Relaxed point defects in ZrMoO5 (C2/c)

Each is one defect in a periodic cell, named by the atoms that it adds and removes. Nearby atoms may have rearranged, and its site needn't be the most stable one. Unless it was free, the lattice is the bulk crystal's, which may come from another functional.

One O vacancy (Mo10O49Zr10, charge -1, atomic moments summing to 0.9 μB), loosely relaxed in r2SCAN:
69
Lattice="7.8217 4.0942 -6.9382 -3.693 8.1884 6.8835 4.5645 -8.1884 6.7739" pbc="T T T"
O 6.936 3.477 -5.21
O 6.306 6.099 -3.879
Zr 6.023 4.12 -3.544
O 5.606 1.942 -3.071
O 7.871 4.021 -2.422
O 9.086 0.48 -1.91
Mo 5.024 0.927 -1.769
O 5.048 4.353 -1.812
Mo 5.037 9.228 -1.758
O 6.345 -0.03 -1.112
O 8.292 -2.1 -0.661
O 4.418 1.975 -0.48
O 4.505 10.291 -0.477
Zr 8.297 -0.005 -0.119
Zr 4.147 4.074 -0.08
Zr -0.032 0.177 0.136
O 3.787 6.162 0.337
O 8.044 2.113 0.384
O 10.204 -0.372 0.57
O 6.096 4.15 0.875
O 1.893 0.141 1.089
O 1.86 8.161 1.069
Mo 7.364 3.179 1.612
Mo 3.198 -0.906 1.655
O 7.385 -0.296 1.655
O 3.466 3.614 1.733
Mo 3.203 7.181 1.658
O 0.687 3.823 2.065
O 8.674 -4.029 2.176
O 4.519 8.187 2.248
O 4.544 0.034 2.288
O 2.607 -1.973 2.925
O 6.708 2.152 2.897
O 2.658 6.096 2.935
Zr 2.338 3.956 3.329
Zr 6.388 8.197 3.323
Zr 6.412 0.053 3.361
O 6.026 6.115 3.746
O 6.077 -2.067 3.818
O 2.042 1.889 3.868
O 4.145 -4.112 4.444
O 4.244 3.937 4.425
O 8.25 0.045 4.46
O -0.014 8.123 4.521
O 1.392 4.426 5.047
Mo 5.461 -3.128 5.088
O 5.431 0.432 5.073
Mo 5.419 5.075 5.051
Mo 1.358 0.909 5.163
O 6.77 -4.117 5.737
O 2.637 -0.103 5.831
O -1.437 4.152 5.767
O 6.778 4.268 5.851
O 4.85 -2.085 6.371
O 0.756 2.015 6.406
Zr 4.54 0.007 6.818
Zr 0.443 4.139 6.786
O 4.195 2.113 7.21
O 0.08 6.246 7.226
O 2.32 4.188 7.857
Mo 3.735 -5.208 8.435
Mo 3.633 3.191 8.489
O -0.484 3.761 8.523
O 3.611 -0.293 8.555
O 0.804 0.121 9.22
O 3.037 2.187 9.817
Zr 2.675 0.093 10.288
O 2.306 -1.999 10.635
O 1.74 0.499 12.018

One O vacancy (Mo10O49Zr10, charge +1, atomic moments summing to 0.9 μB), loosely relaxed in r2SCAN:
69
Lattice="7.8217 4.0942 -6.9382 -3.693 8.1884 6.8835 4.5645 -8.1884 6.7739" pbc="T T T"
O 7.043 5.12 -5.472
O 6.088 6.452 -3.515
Zr 5.881 4.416 -3.397
O 5.682 2.158 -3.118
O 7.843 4.076 -2.611
Mo 5.11 1.061 -1.863
O 9.215 0.431 -1.839
O 4.958 4.583 -1.791
Mo 5.023 9.144 -1.741
O 6.417 0.05 -1.254
O 8.411 -2.151 -0.62
O 4.526 2.049 -0.524
O 4.342 10.198 -0.451
Zr 8.269 -0.028 -0.147
Zr 4.128 4.075 0.034
O 8.022 2.083 0.38
O 3.8 6.169 0.422
O 10.193 -0.337 0.703
O 6.064 4.113 0.942
O 1.824 -0.12 1.054
O 1.846 8.163 1.086
O 7.378 -0.352 1.622
Mo 7.363 3.131 1.634
Mo 3.22 -1.026 1.674
O 3.246 3.626 1.686
Mo 3.185 7.199 1.713
O 8.789 -4.063 2.074
O 0.512 3.812 2.227
O 4.512 0.009 2.285
O 4.496 8.194 2.344
O 6.717 2.081 2.892
O 2.681 -2.079 2.97
O 2.607 6.118 2.984
Zr 6.393 -0.035 3.31
Zr 2.253 4.025 3.405
Zr 6.42 8.102 3.358
O 6.076 -2.137 3.77
O 6.045 6.013 3.77
O 2.069 1.916 3.883
O 4.196 -4.225 4.445
O 8.292 -0.02 4.38
O 4.16 3.939 4.439
O 0.07 8.259 4.434
O 1.222 4.417 5.039
Mo 5.489 -3.197 5.06
O 5.505 0.39 5.074
Mo 1.362 0.87 5.094
Mo 5.43 4.977 5.061
O 6.809 -4.154 5.719
O 2.642 -0.156 5.74
O 6.777 4.062 5.781
O -1.524 4.09 5.902
O 4.869 -2.148 6.341
O 0.752 1.915 6.38
Zr 4.56 -0.072 6.732
Zr 0.442 4.016 6.843
O 4.234 2.045 7.169
O 0.156 6.128 7.284
O 2.366 4.096 7.8
Mo 3.706 3.14 8.434
O 3.587 -0.335 8.512
O -0.501 3.654 8.545
Mo 3.591 -5.255 8.616
O 0.82 0.032 9.277
O 3.119 2.145 9.76
Zr 2.756 0.035 10.206
O 2.403 -2.034 10.74
O 1.773 0.645 12.004
Zr 0.926 -0.028 13.534
